Relaxed surfaces of NiPt4Co (P3m1)

Miller indices refer to the conventional cell with roughly a = 2.7 Å, c = 13.1 Å. A slab's termination, or an adsorbate's site, needn't be the most stable one. Unless it was free, the lattice is the bulk crystal's, which may come from another functional.

A (0001) slab (2 Co, 2 Ni and 8 Pt atoms, net moment 0.3 μB), relaxed in RPBE with the first 6 atoms held:
12
Lattice="2.7578 0 0 -1.3789 2.3883 0 0 0 38.4545" pbc="T T F"
Pt 0 0 5.853
Co 0 1.592 7.958
Pt 1.379 0.796 10.098
Ni 0 0 12.252
Pt 0 1.592 14.34
Pt 1.379 0.796 16.762
Pt 0 0 19.189
Co 0 1.592 21.281
Pt 1.379 0.796 23.431
Ni 0 0 25.59
Pt 0 1.592 27.664
Pt 1.379 0.796 30.086

A (0001) slab with O added as an adsorbate (14 Co, 14 Ni, 1 O and 56 Pt atoms, net moment 0.6 μB), relaxed in RPBE with the first 42 atoms held:
85
Lattice="-1.3789 7.1649 0 -6.8944 2.3883 0 0 0 38.4545" pbc="T T F"
Pt 0 0 5.853
Pt -4.137 2.388 5.853
Pt -1.379 2.388 5.853
Pt -5.516 4.777 5.853
Pt -2.758 4.777 5.853
Pt -6.894 7.165 5.853
Pt -4.137 7.165 5.853
Co -2.758 1.592 7.958
Co -6.894 3.98 7.958
Co -4.137 3.98 7.958
Co -1.379 3.98 7.958
Co -5.516 6.369 7.958
Co -2.758 6.369 7.958
Co -6.894 8.757 7.958
Pt -1.379 0.796 10.098
Pt -5.516 3.184 10.098
Pt -2.758 3.184 10.098
Pt -6.894 5.573 10.098
Pt -4.137 5.573 10.098
Pt -1.379 5.573 10.098
Pt -5.516 7.961 10.098
Ni 0 0 12.252
Ni -4.137 2.388 12.252
Ni -1.379 2.388 12.252
Ni -5.516 4.777 12.252
Ni -2.758 4.777 12.252
Ni -6.894 7.165 12.252
Ni -4.137 7.165 12.252
Pt -2.758 1.592 14.34
Pt -6.894 3.98 14.34
Pt -4.137 3.98 14.34
Pt -1.379 3.98 14.34
Pt -5.516 6.369 14.34
Pt -2.758 6.369 14.34
Pt -6.894 8.757 14.34
Pt -1.379 0.796 16.762
Pt -5.516 3.184 16.762
Pt -2.758 3.184 16.762
Pt -6.894 5.573 16.762
Pt -4.137 5.573 16.762
Pt -1.379 5.573 16.762
Pt -5.516 7.961 16.762
Pt 0 0 19.193
Pt -4.137 2.388 19.191
Pt -1.379 2.388 19.191
Pt -5.515 4.777 19.191
Pt -2.757 4.777 19.191
Pt -6.895 7.164 19.191
Pt -4.137 7.165 19.191
Co -2.761 1.596 21.282
Co -6.889 3.985 21.282
Co -4.132 3.982 21.282
Co -1.38 3.976 21.282
Co -5.516 6.369 21.283
Co -2.764 6.371 21.282
Co -6.893 8.751 21.282
Pt -1.378 0.795 23.427
Pt -5.517 3.185 23.427
Pt -2.758 3.184 23.435
Pt -6.894 5.572 23.437
Pt -4.136 5.573 23.437
Pt -1.378 5.574 23.427
Pt -5.516 7.961 23.437
Ni 0 0 25.589
Ni -4.133 2.403 25.592
Ni -1.393 2.384 25.592
Ni -5.499 4.761 25.588
Ni -2.747 4.766 25.592
Ni -6.916 7.158 25.588
Ni -4.132 7.186 25.588
Pt -5.516 6.369 27.636
Pt -2.74 1.588 27.7
Pt -6.895 3.981 27.661
Pt -4.149 3.967 27.7
Pt -1.384 3.998 27.7
Pt -2.758 6.368 27.661
Pt -6.894 8.757 27.661
Pt -2.758 3.184 30.104
Pt -6.89 5.599 30.068
Pt -4.162 5.564 30.068
Pt -5.495 7.944 30.068
Pt -1.447 0.832 30.18
Pt -5.45 3.225 30.18
Pt -1.376 5.496 30.18
O 0 0 31.347

A (0001) slab with OH added as an adsorbate (14 Co, 1 H, 14 Ni, 1 O and 56 Pt atoms, net moment 0.6 μB), relaxed in RPBE with the first 42 atoms held:
86
Lattice="-1.3789 7.1649 0 -6.8944 2.3883 0 0 0 38.4545" pbc="T T F"
Pt 0 0 5.853
Pt -4.137 2.388 5.853
Pt -1.379 2.388 5.853
Pt -5.516 4.777 5.853
Pt -2.758 4.777 5.853
Pt -6.894 7.165 5.853
Pt -4.137 7.165 5.853
Co -2.758 1.592 7.958
Co -6.894 3.98 7.958
Co -4.137 3.98 7.958
Co -1.379 3.98 7.958
Co -5.516 6.369 7.958
Co -2.758 6.369 7.958
Co -6.894 8.757 7.958
Pt -1.379 0.796 10.098
Pt -5.516 3.184 10.098
Pt -2.758 3.184 10.098
Pt -6.894 5.573 10.098
Pt -4.137 5.573 10.098
Pt -1.379 5.573 10.098
Pt -5.516 7.961 10.098
Ni 0 0 12.252
Ni -4.137 2.388 12.252
Ni -1.379 2.388 12.252
Ni -5.516 4.777 12.252
Ni -2.758 4.777 12.252
Ni -6.894 7.165 12.252
Ni -4.137 7.165 12.252
Pt -2.758 1.592 14.34
Pt -6.894 3.98 14.34
Pt -4.137 3.98 14.34
Pt -1.379 3.98 14.34
Pt -5.516 6.369 14.34
Pt -2.758 6.369 14.34
Pt -6.894 8.757 14.34
Pt -1.379 0.796 16.762
Pt -5.516 3.184 16.762
Pt -2.758 3.184 16.762
Pt -6.894 5.573 16.762
Pt -4.137 5.573 16.762
Pt -1.379 5.573 16.762
Pt -5.516 7.961 16.762
Pt -4.136 2.383 19.192
Pt -1.378 2.385 19.192
Pt -5.515 4.772 19.189
Pt -2.758 4.772 19.19
Pt -6.895 7.162 19.191
Pt -4.137 7.161 19.193
Pt -1.38 7.162 19.194
Co -2.75 1.589 21.287
Co -6.889 3.985 21.285
Co -4.136 3.974 21.283
Co -1.383 3.978 21.286
Co -5.521 6.358 21.28
Co -2.763 6.355 21.286
Co -6.895 8.754 21.284
Pt -1.379 0.79 23.434
Pt -5.516 3.179 23.438
Pt -2.758 3.177 23.44
Pt -6.897 5.57 23.441
Pt -4.137 5.566 23.427
Pt -1.379 5.571 23.44
Pt -5.514 7.954 23.429
Ni -6.874 2.396 25.617
Ni -4.162 2.353 25.595
Ni -1.349 2.358 25.601
Ni -5.542 4.755 25.589
Ni -2.761 4.767 25.578
Ni -4.133 7.14 25.588
Ni -6.893 7.188 25.601
Pt -4.151 3.972 27.621
Pt -1.378 3.975 27.641
Pt -2.757 1.579 27.652
Pt -5.521 6.356 27.653
Pt -2.749 6.355 27.658
Pt -6.92 3.955 27.761
Pt -6.865 8.734 27.764
Pt -2.763 3.308 30.011
Pt -4.127 5.607 30.012
Pt -5.526 3.286 30.116
Pt -1.369 5.645 30.104
Pt -6.886 5.671 30.093
Pt -1.369 0.909 30.169
Pt -5.526 8.066 30.178
O -4.123 8.039 31.854
H -4.119 7.116 32.181
